Relaxed crystal structures

In4As2S3 (P63/mmc), relaxed in r2SCAN+rVV10:
{"group": "P6_3/mmc", "cell": {"a": 4.247, "c": 29.606}, "sites": [["In", "2a", 0, 0, 0], ["In", "2b", 0, 0, 0.25], ["In", "4f", "1/3", "2/3", 0.6288], ["As", "4e", 0, 0, 0.1566], ["S", "2c", "1/3", "2/3", 0.25], ["S", "4f", "1/3", "2/3", 0.5416]]}

In4As2S3 (Cc), relaxed in r2SCAN+rVV10:
{"group": "Cc", "cell": {"a": 7.197, "b": 20.423, "c": 7.135, "beta": 108.85}, "sites": [["In", "4a", 0.0231, 0.1386, 0.0123], ["In", "4a", 0.0171, 0.245, 0.4979], ["In", "4a", 0, 0.3537, 0], ["In", "4a", -0.0293, 0.453, 0.5072], ["S", "4a", 0.1193, 0.0406, 0.8808], ["S", "4a", 0.131, 0.1401, 0.3881], ["As", "4a", 0.1354, 0.2482, 0.8829], ["As", "4a", 0.1372, 0.3544, 0.3868], ["S", "4a", 0.1291, 0.4536, 0.8811]]}

In4As2S3 (Cmc21), relaxed in r2SCAN+rVV10:
{"group": "Cmc2_1", "cell": {"a": 20.512, "b": 7.194, "c": 6.787}, "sites": [["In", "8b", 0.1952, 0.3231, 0], ["In", "8b", 0.4083, 0.3391, 0.0204], ["S", "4a", 0, 0.3208, 0.3786], ["As", "8b", 0.1957, 0.3302, 0.385], ["S", "8b", 0.4081, 0.331, 0.3928]]}

In4As2S3 (P3m1), relaxed in r2SCAN+rVV10:
{"group": "P3m1", "cell": {"a": 4.091, "c": 16.13}, "sites": [["S", "1a", 0, 0, 0], ["In", "1b", "1/3", "2/3", 0.0604], ["As", "1b", "1/3", "2/3", 0.2202], ["In", "1c", "2/3", "1/3", 0.2841], ["S", "1c", "2/3", "1/3", 0.4342], ["In", "1a", 0, 0, 0.529], ["As", "1b", "1/3", "2/3", 0.6032], ["In", "1b", "1/3", "2/3", 0.7614], ["S", "1c", "2/3", "1/3", 0.8262]]}

In2S3 (Cc), relaxed in r2SCAN+rVV10:
{"group": "Cc", "cell": {"a": 6.845, "b": 11.775, "c": 6.813, "beta": 109.49}, "sites": [["In", "4a", 0.02, 0.2406, 0.01], ["In", "4a", -0.008, 0.4171, 0.5063], ["S", "4a", 0.1215, 0.076, 0.8606], ["S", "4a", 0.1344, 0.2397, 0.3989], ["S", "4a", 0.1595, 0.4175, 0.8948]]}

In4As2S3 (P1), relaxed in r2SCAN+rVV10:
{"group": "P1", "cell": {"a": 9.161, "b": 9.249, "c": 7.148, "alpha": 59.29, "beta": 75.66, "gamma": 90.31}, "sites": [["In", "1a", 0.4, 0.8, 0], ["In", "1a", 0.6129, 0.6851, 0.5039], ["In", "1a", 0.8094, 0.5755, 0.0278], ["In", "1a", 0.0009, 0.4818, 0.5286], ["In", "1a", 0.1921, 0.3653, 0.0276], ["In", "1a", 0.3917, 0.2499, 0.5324], ["In", "1a", 0.6189, 0.179, 0.0084], ["In", "1a", 0.8464, 0.0836, 0.5087], ["S", "1a", 0.0739, 0.0706, 0.2675], ["S", "1a", 0.2398, -0.0299, 0.7766], ["S", "1a", 0.4632, 0.8865, 0.2597], ["As", "1a", 0.6662, 0.7905, 0.7618], ["S", "1a", 0.8674, 0.6916, 0.2596], ["S", "1a", 0.0582, 0.5891, 0.7652], ["As", "1a", 0.2542, 0.485, 0.2661], ["As", "1a", 0.4548, 0.379, 0.7607], ["As", "1a", 0.6642, 0.2676, 0.2831], ["S", "1a", 0.8747, 0.1768, 0.7789]]}

In4As2S3 (Cc), relaxed in r2SCAN+rVV10:
{"group": "Cc", "cell": {"a": 7.189, "b": 20.44, "c": 13.5, "beta": 90.75}, "sites": [["In", "4a", 0.3023, 0.8843, 0.0063], ["In", "4a", 0.333, 0.1003, 0], ["In", "4a", 0.3474, 0.297, 0.0138], ["In", "4a", 0.3092, 0.5004, -0.0025], ["S", "4a", 0.3141, 0.7051, 0.1833], ["As", "4a", 0.3223, 0.8972, 0.1988], ["S", "4a", 0.3227, 0.109, 0.1857], ["S", "4a", 0.3248, 0.2942, 0.2023], ["As", "4a", 0.3208, 0.5043, 0.1911], ["In", "4a", 0.6674, 0.8969, 0.2573], ["In", "4a", 0.6573, 0.1118, 0.2502], ["In", "4a", 0.6588, 0.2929, 0.2671], ["In", "4a", 0.6684, 0.5074, 0.2483], ["S", "4a", 0.6467, 0.7097, 0.4369], ["S", "4a", 0.6665, 0.8922, 0.4452], ["As", "4a", 0.6423, 0.107, 0.4432], ["S", "4a", 0.6508, 0.2995, 0.4542], ["As", "4a", 0.6566, 0.5044, 0.4416]]}

In2S3 (P61), relaxed in r2SCAN+rVV10:
{"group": "P6_1", "cell": {"a": 6.931, "c": 18.525}, "sites": [["In", "6a", 0.0231, 0.3545, -0.005], ["In", "6a", 0.7024, 0.6966, -0.0314], ["S", "6a", 0.341, 0.0715, 0.1577], ["S", "6a", 0.0306, 0.3504, 0.1305], ["S", "6a", 0.6393, 0.6801, 0.1141]]}

In4As2S3 (P1), relaxed in r2SCAN+rVV10:
{"group": "P1", "cell": {"a": 7.212, "b": 7.245, "c": 32.661, "alpha": 87.68, "beta": 94.2, "gamma": 120.05}, "sites": [["In", "1a", 0.333, 0, 0], ["In", "1a", 0.0083, 0.3347, 0.004], ["In", "1a", 0.661, 0.659, 0.0042], ["S", "1a", 0.3616, 0.01, 0.0778], ["As", "1a", 0.0934, 0.341, 0.0829], ["As", "1a", 0.6459, 0.6217, 0.0844], ["In", "1a", 0.7164, 0.0096, 0.0931], ["In", "1a", 0.0242, 0.6535, 0.0941], ["S", "1a", 0.3645, 0.3468, 0.1896], ["S", "1a", 0.7195, 0.027, 0.1732], ["S", "1a", 0.0513, 0.6805, 0.1758], ["In", "1a", 0.7163, 0.6857, 0.1884], ["In", "1a", 0.3903, 0.0178, 0.1914], ["S", "1a", 0.0474, 0.3291, 0.2814], ["S", "1a", 0.7449, 0.7056, 0.2669], ["S", "1a", 0.4138, 1.0035, 0.2696], ["In", "1a", 0.0697, 0.6798, 0.2853], ["In", "1a", 0.4001, 0.3496, 0.2727], ["S", "1a", 0.7718, 0.9856, 0.3732], ["S", "1a", 0.0937, 0.6837, 0.3623], ["S", "1a", 0.4575, 0.3482, 0.3544], ["In", "1a", 0.4452, 1.0126, 0.3769], ["In", "1a", 0.1071, 0.3369, 0.364], ["S", "1a", 0.8371, 0.6714, 0.4588], ["S", "1a", 0.4638, 1.0045, 0.4541], ["S", "1a", 0.1648, 0.3659, 0.4458], ["In", "1a", 0.4863, 0.347, 0.47], ["In", "1a", 0.8244, 1.0151, 0.4554], ["S", "1a", 0.2327, 0.721, 0.5559], ["S", "1a", 0.5338, 0.3633, 0.5471], ["S", "1a", 0.8704, 0.0348, 0.5373], ["In", "1a", 0.1964, 0.37, 0.5618], ["In", "1a", 0.8943, 0.7007, 0.5376], ["As", "1a", 0.2196, 0.3319, 0.6428], ["S", "1a", 0.8854, 0.6693, 0.6444], ["S", "1a", 0.5594, 0.0051, 0.6448], ["In", "1a", 0.2328, -0.0052, 0.6722], ["In", "1a", 0.5656, 0.6741, 0.6727], ["In", "1a", 0.8929, 0.3358, 0.673], ["As", "1a", 0.2554, -0.0014, 0.7523], ["As", "1a", 0.5898, 0.6686, 0.7527], ["As", "1a", 0.9229, 0.3368, 0.7528], ["In", "1a", 0.5974, 0.3333, 0.7823], ["In", "1a", 0.9321, 0.0017, 0.7821], ["In", "1a", 0.2663, 0.6686, 0.7831], ["As", "1a", 0.6255, 0.3319, 0.8622], ["As", "1a", 0.9561, -0.0013, 0.862], ["As", "1a", 0.2909, 0.6671, 0.863], ["In", "1a", 0.6345, -0.0007, 0.8932], ["In", "1a", 0.3005, 0.3316, 0.8912], ["In", "1a", 0.9655, 0.6663, 0.8927], ["As", "1a", 0.6636, -0.0008, 0.9733], ["As", "1a", 0.324, 0.3327, 0.9705], ["As", "1a", 0.9864, 0.6615, 0.9729]]}

In4As2S3 (P1), no spin, relaxed in r2SCAN+rVV10:
{"group": "P1", "cell": {"a": 7.252, "b": 7.254, "c": 32.722, "alpha": 87.56, "beta": 93.91, "gamma": 120.14}, "sites": [["In", "1a", 0.333, 0, 0], ["In", "1a", -0.0013, 0.3336, 0.0003], ["In", "1a", 0.6631, 0.6615, 0.0042], ["S", "1a", 0.3641, 0.0043, 0.0787], ["S", "1a", 0.0314, 0.3374, 0.0784], ["As", "1a", 0.6432, 0.6138, 0.0842], ["In", "1a", 0.7045, -0.0096, 0.0964], ["In", "1a", 0.0237, 0.6707, 0.0966], ["S", "1a", 0.3947, 0.3547, 0.1904], ["S", "1a", 0.7398, 0.0257, 0.1742], ["S", "1a", 0.075, 0.6876, 0.1752], ["In", "1a", 0.7453, 0.6878, 0.1945], ["In", "1a", 0.4146, 0.0246, 0.1945], ["S", "1a", 0.0702, 0.3309, 0.2825], ["S", "1a", 0.7724, 0.7033, 0.2708], ["S", "1a", 0.4324, 1.005, 0.2708], ["In", "1a", 0.0986, 0.6784, 0.2915], ["In", "1a", 0.4201, 0.3504, 0.2782], ["S", "1a", 0.7898, 0.9802, 0.3753], ["S", "1a", 0.1226, 0.683, 0.3668], ["S", "1a", 0.4707, 0.3423, 0.3571], ["In", "1a", 0.4757, 1.0162, 0.3828], ["In", "1a", 0.1235, 0.3281, 0.3709], ["S", "1a", 0.8513, 0.6722, 0.4663], ["S", "1a", 0.4885, 1.0118, 0.4584], ["S", "1a", 0.1776, 0.3557, 0.4497], ["In", "1a", 0.5042, 0.3523, 0.4764], ["In", "1a", 0.8408, 1.0091, 0.4646], ["S", "1a", 0.244, 0.7091, 0.5506], ["S", "1a", 0.533, 0.3469, 0.5521], ["S", "1a", 0.8815, 0.0319, 0.5437], ["In", "1a", 0.2065, 0.3671, 0.569], ["In", "1a", 0.9007, 0.692, 0.5518], ["As", "1a", 0.2268, 0.342, 0.6492], ["As", "1a", 0.8936, 0.6818, 0.6392], ["S", "1a", 0.5643, 0.0152, 0.6477], ["In", "1a", 0.236, -0.0016, 0.6731], ["In", "1a", 0.5792, 0.6883, 0.6722], ["In", "1a", 0.8935, 0.3489, 0.6731], ["As", "1a", 0.2609, 0.0071, 0.7542], ["As", "1a", 0.5932, 0.6761, 0.7536], ["As", "1a", 0.9252, 0.3425, 0.7542], ["In", "1a", 0.6011, 0.3418, 0.7826], ["In", "1a", 0.9347, 0.0073, 0.7819], ["In", "1a", 0.2687, 0.6736, 0.7828], ["As", "1a", 0.6243, 0.3369, 0.8637], ["As", "1a", 0.9579, 0.0038, 0.863], ["As", "1a", 0.2913, 0.6699, 0.8638], ["In", "1a", 0.6338, 0.0026, 0.892], ["In", "1a", 0.2987, 0.3348, 0.892], ["In", "1a", 0.9662, 0.6701, 0.8919], ["As", "1a", 0.658, -0.0043, 0.9733], ["As", "1a", 0.3244, 0.3346, 0.9727], ["As", "1a", 0.9868, 0.6674, 0.9732]]}

In4As2S3 (P1), relaxed in r2SCAN+rVV10:
{"group": "P1", "cell": {"a": 6.971, "b": 7.115, "c": 5.76, "alpha": 66.77, "beta": 66.85, "gamma": 81.31}, "sites": [["In", "1a", 0.4, 0.8, 0.4], ["In", "1a", 0.8108, 0.5824, 0.7929], ["In", "1a", 0.203, 0.3678, 0.186], ["In", "1a", 0.5921, 0.1638, 0.6463], ["As", "1a", 0.242, 0.0524, 0.0544], ["S", "1a", 0.7215, 0.8872, 0.4433], ["S", "1a", 0.1022, 0.6921, 0.8611], ["As", "1a", 0.5087, 0.4767, 0.2626], ["S", "1a", 0.9145, 0.2796, 0.6543]]}

In4As2S3 (P1), relaxed in r2SCAN+rVV10:
{"group": "P1", "cell": {"a": 6.997, "b": 12.959, "c": 5.779, "alpha": 89.71, "beta": 67.02, "gamma": 88.62}, "sites": [["In", "1a", 0.4, 0.1, 0.3], ["In", "1a", 0.7879, 0.1919, 0.6379], ["In", "1a", 0.1895, 0.3016, 0.9336], ["In", "1a", 0.0127, 0.4896, 0.4939], ["In", "1a", 0.4018, 0.5801, 0.8439], ["In", "1a", 0.7852, 0.7002, 0.1565], ["In", "1a", 0.1813, 0.8043, 0.4452], ["In", "1a", 0.5867, 0.9143, 0.7327], ["S", "1a", 0.0783, 0.1448, 0.2193], ["S", "1a", 0.4853, 0.2475, 0.5271], ["S", "1a", 0.8831, 0.3492, 0.8247], ["As", "1a", 0.3581, 0.4255, 0.1438], ["S", "1a", 0.691, 0.5405, 0.4196], ["As", "1a", 0.0882, 0.6446, 0.7392], ["As", "1a", 0.4816, 0.752, 0.025], ["S", "1a", 0.8837, 0.8585, 0.3278], ["S", "1a", 0.2724, 0.9604, 0.6351], ["As", "1a", 0.7478, 0.0413, 0.9467]]}

In3AsS3 (Cm), relaxed in r2SCAN+rVV10:
{"group": "Cm", "cell": {"a": 7.943, "b": 8.111, "c": 6.827, "beta": 123.48}, "sites": [["In", "2a", 0, 0, 0], ["In", "4b", 0.0261, 0.2641, 0.5196], ["As", "2a", 0.6155, 0, 0.8162], ["S", "2a", 0.1484, 0, 0.7564], ["S", "4b", 0.1457, 0.258, 0.2471]]}

In4As2S3 (Cmc21), relaxed in r2SCAN+rVV10:
{"group": "Cmc2_1", "cell": {"a": 4.151, "b": 35.322, "c": 6.251}, "sites": [["In", "4a", 0, 0.0512, 0], ["In", "4a", 0, 0.1645, 0.1037], ["In", "4a", 0, 0.2842, 0.0976], ["In", "4a", 0, 0.4115, 0.0564], ["As", "4a", 0, 0.2233, 0.8499], ["As", "4a", 0, 0.3447, 0.8505], ["S", "4a", 0, 0.0541, 0.3858], ["S", "4a", 0, 0.1147, 0.8146], ["S", "4a", 0, 0.4703, 0.3163]]}
